Relaxed structures: P-3m1 Co2AlSi2(0001) on Fm-3m Ni(111)

3 cells of Co2AlSi2(0001) on 7 of Ni(111), with [01-10] along [2-31]; the film is strained by −3.5% and −3.5% in the plane and +2.3% along its normal. The learned potential PET-MAD placed the film on the substrate, for up to three pairs of terminations. DFT then relaxed up to 6 Å on each side of the interface, with the rest of the substrate held and the rest of the film rigid, and the same atoms of each slab alone.

The interface (9 Al, 18 Co, 42 Ni and 18 Si atoms), relaxed in r2SCAN+rVV10:
87
Lattice="-1.2265 6.3729 0 -4.9059 -4.2486 0 0 0 38.4" pbc="T T F"
Ni -4.906 -1.416 7.068
Ni -2.453 -1.416 7.068
Ni -3.679 0.708 7.068
Ni -1.226 0.708 7.068
Ni -4.906 2.832 7.068
Ni -2.453 2.832 7.068
Ni -1.226 4.957 7.068
Ni -4.906 -2.832 9.071
Ni -3.679 -0.708 9.071
Ni -1.226 -0.708 9.071
Ni -4.906 1.416 9.071
Ni -2.453 1.416 9.071
Ni -3.679 3.541 9.071
Ni -1.226 3.541 9.071
Ni -3.679 -2.124 11.074
Ni -4.906 0 11.074
Ni -2.453 0 11.074
Ni 0 0 11.074
Ni -3.679 2.124 11.074
Ni -1.226 2.124 11.074
Ni -2.453 4.249 11.074
Ni -4.912 -1.422 13.077
Ni -2.441 -1.416 13.079
Ni -3.678 0.707 13.065
Ni -1.217 0.703 13.077
Ni -4.905 2.84 13.077
Ni -2.457 2.841 13.079
Ni -1.231 4.946 13.079
Ni -3.681 -0.729 15.031
Ni -4.921 1.428 15.029
Ni -2.433 1.424 15.03
Ni -4.905 -2.833 15.099
Ni -1.202 -0.719 15.113
Ni -1.246 3.526 15.113
Ni -3.681 3.566 15.113
Ni -4.87 0.045 16.973
Ni -2.505 0.007 16.973
Ni -3.655 2.075 16.971
Ni -3.724 -2.092 17.183
Ni -6.078 2.147 17.178
Ni -1.228 2.066 17.18
Ni -2.45 4.247 17.312
Si -5.494 -0.761 18.86
Si -1.493 -0.141 18.86
Si -4.028 3.017 18.86
Co -3.671 0.704 19.205
Co -4.896 -2.836 19.571
Co -2.443 4.244 19.863
Al -3.286 -1.361 20.437
Al -5.648 1.405 20.434
Al -2.071 2.067 20.436
Co -5.283 -0.725 21.212
Co -1.624 0.02 21.211
Co -4.099 2.815 21.211
Si -4.894 -2.838 22.069
Si -3.668 0.703 22.083
Si -2.442 4.243 22.113
Si -5.293 -0.716 23.488
Si -1.627 0.006 23.488
Si -4.085 2.819 23.488
Co -4.894 -2.838 24.346
Co -3.668 0.703 24.346
Co -2.441 4.243 24.346
Al -3.259 -1.422 25.125
Al -5.712 1.411 25.125
Al -2.033 2.119 25.125
Co -5.303 -0.713 25.907
Co -1.624 -0.005 25.907
Co -4.077 2.827 25.907
Si -4.894 -2.837 26.756
Si -3.668 0.704 26.756
Si -2.441 4.244 26.756
Si -5.304 -0.712 28.18
Si -1.625 -0.004 28.18
Si -4.078 2.828 28.18
Co -4.896 -2.837 29
Co -3.669 0.704 29
Co -2.443 4.245 29
Al -3.26 -1.42 29.868
Al -5.713 1.412 29.868
Al -2.034 2.12 29.868
Co -5.304 -0.713 30.603
Co -1.624 -0.004 30.603
Co -4.077 2.828 30.603
Si -4.895 -2.836 31.362
Si -3.668 0.704 31.362
Si -2.442 4.245 31.362

The strained slab of P-3m1 Co2AlSi2(0001) alone (9 Al, 18 Co and 18 Si atoms), relaxed in r2SCAN+rVV10:
45
Lattice="-1.2265 6.3729 0 -4.9059 -4.2486 0 0 0 25.6" pbc="T T F"
Si -5.305 -0.714 6.543
Si -1.626 -0.006 6.543
Si -4.079 2.827 6.543
Co -4.892 -2.839 7.298
Co -3.666 0.701 7.298
Co -2.439 4.242 7.298
Al -3.256 -1.423 8.06
Al -5.709 1.409 8.06
Al -2.03 2.117 8.06
Co -5.3 -0.715 8.902
Co -1.621 -0.007 8.902
Co -4.074 2.825 8.902
Si -4.892 -2.84 9.742
Si -3.666 0.701 9.742
Si -2.439 4.241 9.742
Si -5.301 -0.716 11.159
Si -1.622 -0.007 11.159
Si -4.075 2.825 11.159
Co -4.893 -2.84 12.02
Co -3.666 0.701 12.02
Co -2.44 4.241 12.02
Al -3.257 -1.424 12.799
Al -5.71 1.408 12.799
Al -2.031 2.117 12.799
Co -5.302 -0.715 13.58
Co -1.622 -0.007 13.58
Co -4.075 2.825 13.58
Si -4.893 -2.839 14.43
Si -3.666 0.702 14.43
Si -2.44 4.242 14.43
Si -5.303 -0.714 15.854
Si -1.623 -0.006 15.854
Si -4.076 2.826 15.854
Co -4.894 -2.839 16.673
Co -3.668 0.702 16.673
Co -2.441 4.243 16.673
Al -3.259 -1.422 17.541
Al -5.712 1.41 17.541
Al -2.032 2.118 17.541
Co -5.302 -0.715 18.276
Co -1.623 -0.007 18.276
Co -4.075 2.826 18.276
Si -4.893 -2.838 19.035
Si -3.667 0.702 19.035
Si -2.44 4.243 19.035
